Relaxed structures from a DFT study of an adlayer of atomic F on Al/Co-terminated CoAl(110)

They can include metastable forms and reference structures, such as a clean host or a free molecule. Learned potentials proposed many of the starting structures, and made any amorphous part.

A slab (Al32Co32F8), relaxed in rev-vdW-DF2 with the first 32 atoms held:
72
Lattice="9.8332 0 0 -3.2777 9.2708 0 0 0 22.5" pbc="T T F"
Al 0 0 6
Co 2.458 0 6
Al 4.917 0 6
Co 7.375 0 6
Co -0.819 2.318 6
Al 1.639 2.318 6
Co 4.097 2.318 6
Al 6.555 2.318 6
Al -1.639 4.635 6
Co 0.819 4.635 6
Al 3.278 4.635 6
Co 5.736 4.635 6
Co -2.458 6.953 6
Al 0 6.953 6
Co 2.458 6.953 6
Al 4.917 6.953 6
Co 0.819 1.159 8.007
Al 3.278 1.159 8.007
Co 5.736 1.159 8.007
Al 8.194 1.159 8.007
Al 0 3.477 8.007
Co 2.458 3.477 8.007
Al 4.917 3.477 8.007
Co 7.375 3.477 8.007
Co -0.819 5.794 8.007
Al 1.639 5.794 8.007
Co 4.097 5.794 8.007
Al 6.555 5.794 8.007
Al -1.639 8.112 8.007
Co 0.819 8.112 8.007
Al 3.278 8.112 8.007
Co 5.736 8.112 8.007
Al -0.001 0.001 9.974
Co 2.452 0.004 10.05
Al 4.916 0 9.974
Co 7.369 0.004 10.05
Al 1.638 2.318 9.975
Al 6.554 2.318 9.975
Al -1.64 4.636 9.975
Co 0.813 4.64 10.05
Al 3.277 4.636 9.975
Al -0.001 6.954 9.974
Al 4.916 6.954 9.975
Co 7.369 6.957 10.05
Co 4.091 2.322 10.05
Co 9.008 2.322 10.05
Co 5.73 4.64 10.05
Co 2.452 6.957 10.05
Co 0.652 1.277 11.837
Co 5.569 1.277 11.837
Co 2.291 3.595 11.837
Co 7.208 3.595 11.837
Co -0.986 5.913 11.837
Co 3.93 5.913 11.837
Co 0.652 8.23 11.837
Co 5.569 8.23 11.837
Al 3.167 1.237 12.225
Al 8.084 1.237 12.225
Al -0.111 3.555 12.225
Al 4.806 3.555 12.225
Al 1.528 5.873 12.225
Al 6.445 5.873 12.225
Al -1.75 8.19 12.225
Al 3.167 8.19 12.225
F 1.801 0.466 13.432
F 6.717 0.465 13.432
F 3.439 2.784 13.432
F 8.356 2.783 13.432
F 0.161 5.101 13.432
F 5.078 5.101 13.432
F 1.8 7.418 13.432
F 6.717 7.418 13.432

A slab (Al32Co32F10), relaxed in rev-vdW-DF2 with the first 32 atoms held:
74
Lattice="9.8332 0 0 -3.2777 9.2708 0 0 0 22.5" pbc="T T F"
Al 0 0 6
Co 2.458 0 6
Al 4.917 0 6
Co 7.375 0 6
Co -0.819 2.318 6
Al 1.639 2.318 6
Co 4.097 2.318 6
Al 6.555 2.318 6
Al -1.639 4.635 6
Co 0.819 4.635 6
Al 3.278 4.635 6
Co 5.736 4.635 6
Co -2.458 6.953 6
Al 0 6.953 6
Co 2.458 6.953 6
Al 4.917 6.953 6
Co 0.819 1.159 8.007
Al 3.278 1.159 8.007
Co 5.736 1.159 8.007
Al 8.194 1.159 8.007
Al 0 3.477 8.007
Co 2.458 3.477 8.007
Al 4.917 3.477 8.007
Co 7.375 3.477 8.007
Co -0.819 5.794 8.007
Al 1.639 5.794 8.007
Co 4.097 5.794 8.007
Al 6.555 5.794 8.007
Al -1.639 8.112 8.007
Co 0.819 8.112 8.007
Al 3.278 8.112 8.007
Co 5.736 8.112 8.007
Co 7.348 0.014 10.048
Co -0.808 2.321 10.031
Al 1.659 2.316 9.98
Al 6.561 2.329 9.963
Al -1.624 4.646 9.957
Co 0.819 4.64 10.038
Al 3.267 4.616 9.993
Co 5.741 4.647 10.035
Co 7.369 6.949 10.039
Al 0.001 6.969 10.002
Al 4.906 6.951 9.959
Al 1.619 9.264 9.991
Al 6.552 9.263 9.954
Co 2.46 0.007 10.069
Co 4.106 2.296 10.072
Co 2.435 6.956 10.065
Co 0.67 1.232 11.799
Co 5.676 1.229 11.814
Co 7.273 3.6 11.794
Co -0.964 5.892 11.842
Co 3.99 5.888 11.825
Co 5.583 8.192 11.803
Co 2.344 3.495 11.892
Co 0.705 8.235 11.918
Al 4.846 3.595 12.14
Al 8.125 1.224 12.188
Al -0.082 3.534 12.184
Al 1.56 5.805 12.2
Al 6.485 5.851 12.231
Al -1.759 8.151 12.179
Al 3.211 8.152 12.227
Al 3.035 1.448 13.101
F 6.845 0.376 13.428
F 8.413 2.747 13.403
F 0.194 5.038 13.41
F 5.15 5.121 13.417
F 6.68 7.373 13.402
F 1.483 0.357 13.465
F 4.737 2.33 13.485
F 2.045 7.162 13.453
F 3.836 0.033 13.725
F 2.353 2.812 13.955

A slab (Al32Co32F10), relaxed in rev-vdW-DF2 with the first 32 atoms held:
74
Lattice="9.8332 0 0 -3.2777 9.2708 0 0 0 22.5" pbc="T T F"
Al 0 0 6
Co 2.458 0 6
Al 4.917 0 6
Co 7.375 0 6
Co -0.819 2.318 6
Al 1.639 2.318 6
Co 4.097 2.318 6
Al 6.555 2.318 6
Al -1.639 4.635 6
Co 0.819 4.635 6
Al 3.278 4.635 6
Co 5.736 4.635 6
Co -2.458 6.953 6
Al 0 6.953 6
Co 2.458 6.953 6
Al 4.917 6.953 6
Co 0.819 1.159 8.007
Al 3.278 1.159 8.007
Co 5.736 1.159 8.007
Al 8.194 1.159 8.007
Al 0 3.477 8.007
Co 2.458 3.477 8.007
Al 4.917 3.477 8.007
Co 7.375 3.477 8.007
Co -0.819 5.794 8.007
Al 1.639 5.794 8.007
Co 4.097 5.794 8.007
Al 6.555 5.794 8.007
Al -1.639 8.112 8.007
Co 0.819 8.112 8.007
Al 3.278 8.112 8.007
Co 5.736 8.112 8.007
Al 6.554 2.318 9.944
Al -1.641 4.638 9.944
Al 4.913 0 9.951
Co -0.804 2.307 10.041
Al 1.647 2.319 9.992
Co 0.836 4.634 10.04
Al 3.278 4.633 9.983
Co 5.737 4.635 10.034
Co 2.466 6.948 10.033
Al -0.001 6.955 9.952
Al 4.919 6.953 9.982
Co 4.104 9.256 10.04
Al 6.557 9.264 9.991
Co 2.448 0.007 10.148
Co 4.086 2.31 10.091
Co -2.455 6.967 10.09
Co 5.902 1.067 11.789
Co 7.501 3.387 11.784
Co -0.679 5.668 11.792
Co 4.254 5.683 11.847
Co 1.01 7.977 11.798
Co 0.844 1.142 11.866
Co 2.583 3.431 11.887
Co 5.82 8.012 11.885
Al 8.225 1.118 12.207
Al 5.03 3.43 12.199
Al 0.05 3.461 12.204
Al 6.634 5.703 12.199
Al 1.733 5.75 12.227
Al 3.353 8.036 12.224
Al 3.517 1.004 12.278
Al -1.415 7.938 12.274
F 2.382 1.803 13.366
F 4.889 1.928 13.397
F -0.373 2 13.438
F 6.407 4.158 13.404
F 1.4 4.303 13.443
F -1.833 6.332 13.397
F 3.11 6.491 13.438
F -2.544 8.738 13.367
F -0.015 8.704 13.422
F 4.604 8.841 13.443

A slab (Al32Co32F10), relaxed in rev-vdW-DF2 with the first 32 atoms held:
74
Lattice="9.8332 0 0 -3.2777 9.2708 0 0 0 22.5" pbc="T T F"
Al 0 0 6
Co 2.458 0 6
Al 4.917 0 6
Co 7.375 0 6
Co -0.819 2.318 6
Al 1.639 2.318 6
Co 4.097 2.318 6
Al 6.555 2.318 6
Al -1.639 4.635 6
Co 0.819 4.635 6
Al 3.278 4.635 6
Co 5.736 4.635 6
Co -2.458 6.953 6
Al 0 6.953 6
Co 2.458 6.953 6
Al 4.917 6.953 6
Co 0.819 1.159 8.007
Al 3.278 1.159 8.007
Co 5.736 1.159 8.007
Al 8.194 1.159 8.007
Al 0 3.477 8.007
Co 2.458 3.477 8.007
Al 4.917 3.477 8.007
Co 7.375 3.477 8.007
Co -0.819 5.794 8.007
Al 1.639 5.794 8.007
Co 4.097 5.794 8.007
Al 6.555 5.794 8.007
Al -1.639 8.112 8.007
Co 0.819 8.112 8.007
Al 3.278 8.112 8.007
Co 5.736 8.112 8.007
Al 4.895 6.947 9.932
Co 7.376 0.005 10.028
Al 1.644 2.312 9.982
Co 4.109 2.317 10.046
Al 6.566 2.325 9.952
Al -1.632 4.636 9.967
Al 3.281 4.63 9.968
Co 5.738 4.629 10.035
Co 7.377 6.943 10.048
Al 0.01 6.952 9.996
Al -3.264 9.268 9.973
Al 1.64 9.266 9.997
Co -0.789 2.301 10.051
Co 0.828 4.647 10.084
Co 2.434 6.944 10.092
Co -0.807 9.264 10.084
Co 5.928 1.115 11.816
Co 2.621 3.354 11.834
Co 7.524 3.378 11.807
Co 4.261 5.715 11.813
Co 5.794 7.983 11.759
Co 0.92 1.071 11.889
Co -0.732 5.675 11.861
Co 0.894 8.092 11.926
Al 8.271 1.093 12.215
Al 3.419 1.179 12.225
Al 0.092 3.411 12.189
Al 5.001 3.471 12.245
Al 1.853 5.655 12.248
Al 6.608 5.71 12.194
Al -1.626 7.978 12.181
Al 3.354 8.096 12.183
F -0.315 1.976 13.421
F 5.003 2.058 13.423
F 1.439 4.055 13.405
F 6.439 4.211 13.394
F -1.955 6.416 13.397
F 0.758 6.483 13.364
F 3.249 6.623 13.388
F 4.761 8.849 13.392
F -2.085 9.051 13.495
F 0.36 9.219 13.493

A slab (Al32Co32F10), relaxed in rev-vdW-DF2 with the first 32 atoms held:
74
Lattice="9.8332 0 0 -3.2777 9.2708 0 0 0 22.5" pbc="T T F"
Al 0 0 6
Co 2.458 0 6
Al 4.917 0 6
Co 7.375 0 6
Co -0.819 2.318 6
Al 1.639 2.318 6
Co 4.097 2.318 6
Al 6.555 2.318 6
Al -1.639 4.635 6
Co 0.819 4.635 6
Al 3.278 4.635 6
Co 5.736 4.635 6
Co -2.458 6.953 6
Al 0 6.953 6
Co 2.458 6.953 6
Al 4.917 6.953 6
Co 0.819 1.159 8.007
Al 3.278 1.159 8.007
Co 5.736 1.159 8.007
Al 8.194 1.159 8.007
Al 0 3.477 8.007
Co 2.458 3.477 8.007
Al 4.917 3.477 8.007
Co 7.375 3.477 8.007
Co -0.819 5.794 8.007
Al 1.639 5.794 8.007
Co 4.097 5.794 8.007
Al 6.555 5.794 8.007
Al -1.639 8.112 8.007
Co 0.819 8.112 8.007
Al 3.278 8.112 8.007
Co 5.736 8.112 8.007
Al 4.908 0.006 9.933
Al 8.186 4.642 9.933
Al 0.001 -0.001 9.977
Co -0.802 2.311 10.04
Al 1.646 2.313 10.01
Al 6.565 2.31 9.961
Co 0.832 4.622 10.04
Al 3.279 4.634 9.977
Al 0.01 6.946 9.961
Co 2.476 6.946 10.04
Al 4.924 6.948 10.01
Co 4.109 9.257 10.04
Co 4.106 2.338 10.079
Co 5.72 4.621 10.08
Co -2.45 6.974 10.08
Co -0.835 9.257 10.079
Co 5.855 1.025 11.79
Co 7.54 3.41 11.789
Co -0.701 5.662 11.79
Co 0.983 8.045 11.79
Co 0.888 1.078 11.886
Co 2.558 3.438 11.885
Co 4.166 5.712 11.885
Co 5.835 8.075 11.884
Al 3.338 1.117 12.161
Al 8.202 1.154 12.223
Al 0.082 3.419 12.206
Al 1.647 5.789 12.224
Al 6.617 5.752 12.164
Al 3.359 8.054 12.207
Al 5.138 3.32 12.266
Al -1.419 7.956 12.264
F 4.726 1.729 13.377
F -0.296 1.964 13.441
F 4.015 4.114 13.388
F 6.501 4.239 13.379
F 1.328 4.259 13.442
F -1.833 6.364 13.379
F 2.984 6.601 13.441
F -2.54 8.751 13.388
F -0.054 8.876 13.377
F 4.606 8.893 13.441

A slab (Al32Co32F10, net moment 2 μB), relaxed in rev-vdW-DF2 with the first 32 atoms held:
74
Lattice="9.8332 0 0 -3.2777 9.2708 0 0 0 22.5" pbc="T T F"
Al 0 0 6
Co 2.458 0 6
Al 4.917 0 6
Co 7.375 0 6
Co -0.819 2.318 6
Al 1.639 2.318 6
Co 4.097 2.318 6
Al 6.555 2.318 6
Al -1.639 4.635 6
Co 0.819 4.635 6
Al 3.278 4.635 6
Co 5.736 4.635 6
Co -2.458 6.953 6
Al 0 6.953 6
Co 2.458 6.953 6
Al 4.917 6.953 6
Co 0.819 1.159 8.007
Al 3.278 1.159 8.007
Co 5.736 1.159 8.007
Al 8.194 1.159 8.007
Al 0 3.477 8.007
Co 2.458 3.477 8.007
Al 4.917 3.477 8.007
Co 7.375 3.477 8.007
Co -0.819 5.794 8.007
Al 1.639 5.794 8.007
Co 4.097 5.794 8.007
Al 6.555 5.794 8.007
Al -1.639 8.112 8.007
Co 0.819 8.112 8.007
Al 3.278 8.112 8.007
Co 5.736 8.112 8.007
Co 7.35 0.011 10.049
Co -0.812 2.323 10.031
Al 1.655 2.318 9.977
Al 6.558 2.328 9.964
Al -1.625 4.648 9.959
Co 0.819 4.643 10.038
Al 3.267 4.615 9.994
Co 5.74 4.646 10.038
Al 0.001 6.972 10
Al 4.909 6.951 9.956
Co 7.371 6.952 10.041
Al 1.618 9.263 9.992
Al 6.551 9.265 9.953
Co 2.457 0.011 10.069
Co 4.099 2.299 10.078
Co 2.438 6.954 10.069
Co 0.663 1.24 11.796
Co 5.659 1.237 11.82
Co 7.27 3.604 11.794
Co -0.959 5.897 11.843
Co 3.992 5.893 11.824
Co 5.58 8.195 11.8
Co 2.34 3.489 11.892
Co 0.694 8.25 11.943
Al 8.117 1.226 12.191
Al -0.087 3.539 12.184
Al 4.844 3.598 12.156
Al 1.565 5.802 12.198
Al 6.489 5.856 12.229
Al -1.761 8.162 12.179
Al 3.208 8.161 12.226
Al 3.063 1.449 13.114
F 6.846 0.374 13.435
F 8.412 2.749 13.403
F 0.198 5.044 13.409
F 5.155 5.138 13.419
F 6.689 7.382 13.399
F 1.494 0.37 13.456
F 4.734 2.366 13.53
F 2.049 7.163 13.45
F 3.848 0.043 13.774
F 2.34 2.813 13.94

A slab (Al32Co32F12), relaxed in rev-vdW-DF2 with the first 32 atoms held:
76
Lattice="9.8332 0 0 -3.2777 9.2708 0 0 0 22.5" pbc="T T F"
Al 0 0 6
Co 2.458 0 6
Al 4.917 0 6
Co 7.375 0 6
Co -0.819 2.318 6
Al 1.639 2.318 6
Co 4.097 2.318 6
Al 6.555 2.318 6
Al -1.639 4.635 6
Co 0.819 4.635 6
Al 3.278 4.635 6
Co 5.736 4.635 6
Co -2.458 6.953 6
Al 0 6.953 6
Co 2.458 6.953 6
Al 4.917 6.953 6
Co 0.819 1.159 8.007
Al 3.278 1.159 8.007
Co 5.736 1.159 8.007
Al 8.194 1.159 8.007
Al 0 3.477 8.007
Co 2.458 3.477 8.007
Al 4.917 3.477 8.007
Co 7.375 3.477 8.007
Co -0.819 5.794 8.007
Al 1.639 5.794 8.007
Co 4.097 5.794 8.007
Al 6.555 5.794 8.007
Al -1.639 8.112 8.007
Co 0.819 8.112 8.007
Al 3.278 8.112 8.007
Co 5.736 8.112 8.007
Al -0.001 0 9.955
Al 4.94 0.026 9.986
Co 7.404 0.002 10.043
Al 1.613 2.292 9.984
Al 6.556 2.32 9.957
Co 8.98 2.317 10.046
Co 0.848 4.638 10.043
Al 3.277 4.636 9.955
Al -1.616 4.662 9.986
Al 4.891 6.927 9.984
Al 0 6.955 9.957
Co 2.425 6.953 10.046
Co 4.086 2.324 10.064
Co 5.748 4.629 10.06
Co 7.364 6.96 10.064
Co -0.808 9.264 10.06
Co 0.725 1.099 11.848
Co 5.838 1.214 11.847
Co 2.459 3.463 11.796
Co 7.376 3.493 11.803
Co 4.002 5.734 11.848
Co -0.718 5.849 11.848
Co 0.821 8.129 11.803
Co 5.736 8.098 11.796
Al 0.005 3.473 12.102
Al 3.283 8.109 12.102
Al 3.274 1.161 12.207
Al 4.916 3.477 12.235
Al 6.552 5.797 12.207
Al -1.64 8.113 12.235
Al 8.219 1.151 13.069
Al 1.664 5.787 13.068
F 3.871 2.468 13.487
F 8.572 2.996 13.455
F 1.287 3.948 13.455
F 6.015 4.447 13.476
F 7.149 7.103 13.487
F 2.017 7.632 13.455
F 4.565 8.583 13.455
F -0.54 9.083 13.476
F -0.03 0.928 13.811
F 6.623 1.381 13.785
F 3.248 5.564 13.811
F 0.068 6.016 13.785

A slab (Al32Co32F12), relaxed in rev-vdW-DF2 with the first 32 atoms held:
76
Lattice="9.8332 0 0 -3.2777 9.2708 0 0 0 22.5" pbc="T T F"
Al 0 0 6
Co 2.458 0 6
Al 4.917 0 6
Co 7.375 0 6
Co -0.819 2.318 6
Al 1.639 2.318 6
Co 4.097 2.318 6
Al 6.555 2.318 6
Al -1.639 4.635 6
Co 0.819 4.635 6
Al 3.278 4.635 6
Co 5.736 4.635 6
Co -2.458 6.953 6
Al 0 6.953 6
Co 2.458 6.953 6
Al 4.917 6.953 6
Co 0.819 1.159 8.007
Al 3.278 1.159 8.007
Co 5.736 1.159 8.007
Al 8.194 1.159 8.007
Al 0 3.477 8.007
Co 2.458 3.477 8.007
Al 4.917 3.477 8.007
Co 7.375 3.477 8.007
Co -0.819 5.794 8.007
Al 1.639 5.794 8.007
Co 4.097 5.794 8.007
Al 6.555 5.794 8.007
Al -1.639 8.112 8.007
Co 0.819 8.112 8.007
Al 3.278 8.112 8.007
Co 5.736 8.112 8.007
Al 4.908 0.006 9.925
Al 6.546 2.324 9.924
Al 8.185 4.642 9.925
Al -0.009 6.96 9.925
Co -0.803 2.306 10.023
Al 1.641 2.316 9.997
Co 0.835 4.624 10.023
Al 3.28 4.634 9.998
Co 2.474 6.941 10.023
Al 4.919 6.951 9.998
Al -3.275 9.269 9.998
Co 4.113 9.259 10.023
Co 2.44 0.013 10.142
Co 4.079 2.331 10.141
Co 5.718 4.649 10.142
Co 7.357 6.966 10.142
Co 5.895 1.047 11.744
Co 7.533 3.365 11.744
Co -0.661 5.682 11.744
Co 0.978 8 11.744
Co 0.846 1.141 11.886
Co 2.483 3.458 11.887
Co 4.124 5.776 11.887
Co 5.762 8.094 11.887
Al 8.224 1.138 12.208
Al 0.029 3.456 12.207
Al 1.669 5.774 12.208
Al 3.308 8.091 12.208
Al 3.504 1 12.284
Al 5.142 3.317 12.286
Al 6.782 5.635 12.286
Al -1.412 7.952 12.286
F 4.92 1.737 13.406
F 2.387 1.79 13.382
F -0.359 1.993 13.44
F 4.025 4.109 13.382
F 6.559 4.054 13.406
F 1.279 4.312 13.44
F -1.635 6.371 13.406
F 5.665 6.426 13.382
F 2.918 6.629 13.44
F -2.531 8.743 13.382
F 0.003 8.69 13.407
F 4.557 8.947 13.441

A slab (Al32Co32F12), relaxed in rev-vdW-DF2 with the first 32 atoms held:
76
Lattice="9.8332 0 0 -3.2777 9.2708 0 0 0 22.5" pbc="T T F"
Al 0 0 6
Co 2.458 0 6
Al 4.917 0 6
Co 7.375 0 6
Co -0.819 2.318 6
Al 1.639 2.318 6
Co 4.097 2.318 6
Al 6.555 2.318 6
Al -1.639 4.635 6
Co 0.819 4.635 6
Al 3.278 4.635 6
Co 5.736 4.635 6
Co -2.458 6.953 6
Al 0 6.953 6
Co 2.458 6.953 6
Al 4.917 6.953 6
Co 0.819 1.159 8.007
Al 3.278 1.159 8.007
Co 5.736 1.159 8.007
Al 8.194 1.159 8.007
Al 0 3.477 8.007
Co 2.458 3.477 8.007
Al 4.917 3.477 8.007
Co 7.375 3.477 8.007
Co -0.819 5.794 8.007
Al 1.639 5.794 8.007
Co 4.097 5.794 8.007
Al 6.555 5.794 8.007
Al -1.639 8.112 8.007
Co 0.819 8.112 8.007
Al 3.278 8.112 8.007
Co 5.736 8.112 8.007
Co 2.447 0.032 10.047
Al 4.916 -0.001 9.954
Al 1.637 2.315 9.959
Co 4.104 2.291 10.041
Al 6.573 2.35 9.982
Al -1.64 4.635 9.954
Al 3.262 4.605 9.987
Co 5.725 4.668 10.047
Co 7.382 6.926 10.041
Al 0.017 6.986 9.983
Al 4.915 6.951 9.959
Al 6.54 9.24 9.987
Co 7.367 0.006 10.065
Co -0.807 2.307 10.058
Co 0.812 4.642 10.065
Co 2.47 6.943 10.059
Co 0.807 1.148 11.807
Co 5.752 1.159 11.792
Co 2.448 3.357 11.848
Co 7.407 3.58 11.849
Co -0.804 5.794 11.793
Co 4.085 5.783 11.807
Co 5.725 7.993 11.848
Co 0.851 8.216 11.849
Al 4.931 3.466 12.101
Al -1.626 8.101 12.102
Al 8.19 1.163 12.206
Al 0 3.476 12.234
Al 1.635 5.798 12.206
Al 3.278 8.111 12.234
Al 3.317 1.105 13.072
Al 6.595 5.741 13.072
F 7.201 0.134 13.492
F 1.686 0.173 13.457
F -0.515 2.094 13.469
F 4.915 2.088 13.456
F 0.645 4.77 13.492
F 4.963 4.808 13.457
F -1.639 6.724 13.456
F 2.762 6.73 13.47
F 2.562 2.541 13.768
F 7.327 4.328 13.83
F 5.84 7.176 13.769
F 0.771 8.964 13.83

A slab (Al32Co32F12), relaxed in rev-vdW-DF2 with the first 32 atoms held:
76
Lattice="9.8332 0 0 -3.2777 9.2708 0 0 0 22.5" pbc="T T F"
Al 0 0 6
Co 2.458 0 6
Al 4.917 0 6
Co 7.375 0 6
Co -0.819 2.318 6
Al 1.639 2.318 6
Co 4.097 2.318 6
Al 6.555 2.318 6
Al -1.639 4.635 6
Co 0.819 4.635 6
Al 3.278 4.635 6
Co 5.736 4.635 6
Co -2.458 6.953 6
Al 0 6.953 6
Co 2.458 6.953 6
Al 4.917 6.953 6
Co 0.819 1.159 8.007
Al 3.278 1.159 8.007
Co 5.736 1.159 8.007
Al 8.194 1.159 8.007
Al 0 3.477 8.007
Co 2.458 3.477 8.007
Al 4.917 3.477 8.007
Co 7.375 3.477 8.007
Co -0.819 5.794 8.007
Al 1.639 5.794 8.007
Co 4.097 5.794 8.007
Al 6.555 5.794 8.007
Al -1.639 8.112 8.007
Co 0.819 8.112 8.007
Al 3.278 8.112 8.007
Co 5.736 8.112 8.007
Al 0 0.001 9.955
Al 1.663 2.344 9.984
Co 4.129 2.319 10.045
Al 6.554 2.316 9.957
Al 3.278 4.636 9.955
Co 5.706 4.634 10.043
Al 8.17 4.61 9.986
Co -2.426 6.954 10.045
Al -0.001 6.951 9.957
Al 4.941 6.98 9.984
Al 1.615 9.245 9.986
Co -0.85 9.269 10.043
Co 7.363 0.007 10.061
Co -0.809 2.312 10.063
Co 0.807 4.643 10.061
Co 2.469 6.947 10.063
Co 5.734 1.144 11.802
Co 0.818 1.174 11.797
Co 7.273 3.422 11.847
Co 2.552 3.537 11.848
Co -0.822 5.779 11.802
Co 4.096 5.809 11.797
Co 0.717 8.057 11.847
Co 5.83 8.173 11.848
Al 3.273 1.163 12.102
Al 6.551 5.798 12.101
Al 8.194 1.16 12.235
Al 0.001 3.476 12.207
Al 1.638 5.795 12.235
Al 3.279 8.111 12.208
Al 4.898 3.483 13.067
Al -1.658 8.119 13.067
F 7.101 0.185 13.478
F 1.993 0.688 13.455
F 4.541 1.639 13.454
F -0.587 2.164 13.486
F 0.546 4.82 13.478
F 5.271 5.323 13.455
F -2.014 6.274 13.454
F 2.69 6.799 13.486
F 6.492 3.254 13.789
F 3.312 3.707 13.806
F -0.064 7.89 13.788
F 6.59 8.342 13.806

A slab (Al32Co32F12, net moment 5.9 μB), relaxed in rev-vdW-DF2 with the first 32 atoms held:
76
Lattice="9.8332 0 0 -3.2777 9.2708 0 0 0 22.5" pbc="T T F"
Al 0 0 6
Co 2.458 0 6
Al 4.917 0 6
Co 7.375 0 6
Co -0.819 2.318 6
Al 1.639 2.318 6
Co 4.097 2.318 6
Al 6.555 2.318 6
Al -1.639 4.635 6
Co 0.819 4.635 6
Al 3.278 4.635 6
Co 5.736 4.635 6
Co -2.458 6.953 6
Al 0 6.953 6
Co 2.458 6.953 6
Al 4.917 6.953 6
Co 0.819 1.159 8.007
Al 3.278 1.159 8.007
Co 5.736 1.159 8.007
Al 8.194 1.159 8.007
Al 0 3.477 8.007
Co 2.458 3.477 8.007
Al 4.917 3.477 8.007
Co 7.375 3.477 8.007
Co -0.819 5.794 8.007
Al 1.639 5.794 8.007
Co 4.097 5.794 8.007
Al 6.555 5.794 8.007
Al -1.639 8.112 8.007
Co 0.819 8.112 8.007
Al 3.278 8.112 8.007
Co 5.736 8.112 8.007
Al 3.279 4.627 9.948
Al 6.556 9.263 9.948
Co 7.357 0.01 10.047
Al 1.664 2.341 9.973
Al 6.553 2.318 9.973
Co 0.802 4.646 10.046
Al 8.173 4.616 9.992
Al -0.003 6.953 9.973
Al 4.941 6.977 9.973
Al 1.617 9.251 9.992
Co -0.817 2.316 10.064
Co 4.129 2.318 10.059
Co 5.724 4.625 10.05
Co -2.426 6.953 10.059
Co 2.461 6.952 10.065
Co -0.832 9.261 10.051
Co 0.791 1.176 11.784
Co 5.707 1.151 11.831
Co -0.848 5.786 11.831
Co 4.069 5.812 11.784
Co 2.516 3.542 11.85
Co 7.253 3.456 11.88
Co 0.697 8.091 11.88
Co 5.794 8.178 11.851
Al 3.222 1.189 12.117
Al 6.5 5.825 12.116
Al 8.186 1.146 12.199
Al 0.023 3.477 12.177
Al 1.631 5.782 12.199
Al 3.301 8.113 12.178
Al 4.671 3.537 13.134
Al -1.885 8.173 13.134
F 6.969 0.279 13.434
F 0.414 4.914 13.434
F 1.854 0.72 13.478
F 4.411 1.667 13.5
F 8.935 2.388 13.457
F 5.132 5.355 13.478
F -2.145 6.303 13.5
F 2.379 7.023 13.458
F 6.309 3.287 13.718
F -0.246 7.922 13.717
F 3.125 3.744 13.928
F 6.402 8.379 13.928

A slab (Al32Co32F14), relaxed in rev-vdW-DF2 with the first 32 atoms held:
78
Lattice="9.8332 0 0 -3.2777 9.2708 0 0 0 22.5" pbc="T T F"
Al 0 0 6
Co 2.458 0 6
Al 4.917 0 6
Co 7.375 0 6
Co -0.819 2.318 6
Al 1.639 2.318 6
Co 4.097 2.318 6
Al 6.555 2.318 6
Al -1.639 4.635 6
Co 0.819 4.635 6
Al 3.278 4.635 6
Co 5.736 4.635 6
Co -2.458 6.953 6
Al 0 6.953 6
Co 2.458 6.953 6
Al 4.917 6.953 6
Co 0.819 1.159 8.007
Al 3.278 1.159 8.007
Co 5.736 1.159 8.007
Al 8.194 1.159 8.007
Al 0 3.477 8.007
Co 2.458 3.477 8.007
Al 4.917 3.477 8.007
Co 7.375 3.477 8.007
Co -0.819 5.794 8.007
Al 1.639 5.794 8.007
Co 4.097 5.794 8.007
Al 6.555 5.794 8.007
Al -1.639 8.112 8.007
Co 0.819 8.112 8.007
Al 3.278 8.112 8.007
Co 5.736 8.112 8.007
Al 1.65 2.334 9.924
Al 8.181 4.624 9.936
Al 6.547 9.252 9.949
Al 4.908 0.001 9.997
Co -0.801 2.317 10.039
Co 4.126 2.318 10.043
Al 6.576 2.34 9.991
Al 3.267 4.636 9.984
Al 4.932 6.932 9.963
Al -0.006 6.952 10.01
Co 4.079 9.27 10.041
Co 5.74 4.634 10.067
Co 0.782 4.656 10.061
Co -2.428 6.949 10.061
Co 2.437 6.968 10.062
Co -0.826 9.252 10.089
Co 0.813 1.212 11.735
Co 2.409 3.407 11.803
Co -0.981 5.726 11.81
Co 5.691 8.101 11.814
Co 5.755 1.217 11.854
Co 7.417 3.554 11.851
Co 4.166 5.803 11.86
Co 0.855 8.105 11.914
Al 3.317 1.199 12.119
Al 8.231 1.168 12.098
Al 1.639 5.719 12.157
Al 3.367 8.126 12.182
Al 4.916 3.535 12.272
Al -1.719 8.188 12.36
Al 0.165 3.338 13.152
F 2.083 0.59 13.321
F 7.492 5.766 13.303
F 7.05 0.611 13.364
F 4.499 1.906 13.385
F 0.336 5.16 13.416
F 2.887 5.677 13.438
F -0.445 7.603 13.414
F 2.13 8.002 13.444
F -0.297 1.534 13.464
F 6.714 8.023 13.533
F 8.324 3.491 13.669
Al 5.803 6.054 13.688
F 1.751 3.182 13.844
F 5.49 4.225 13.875
F 5.298 6.565 15.181
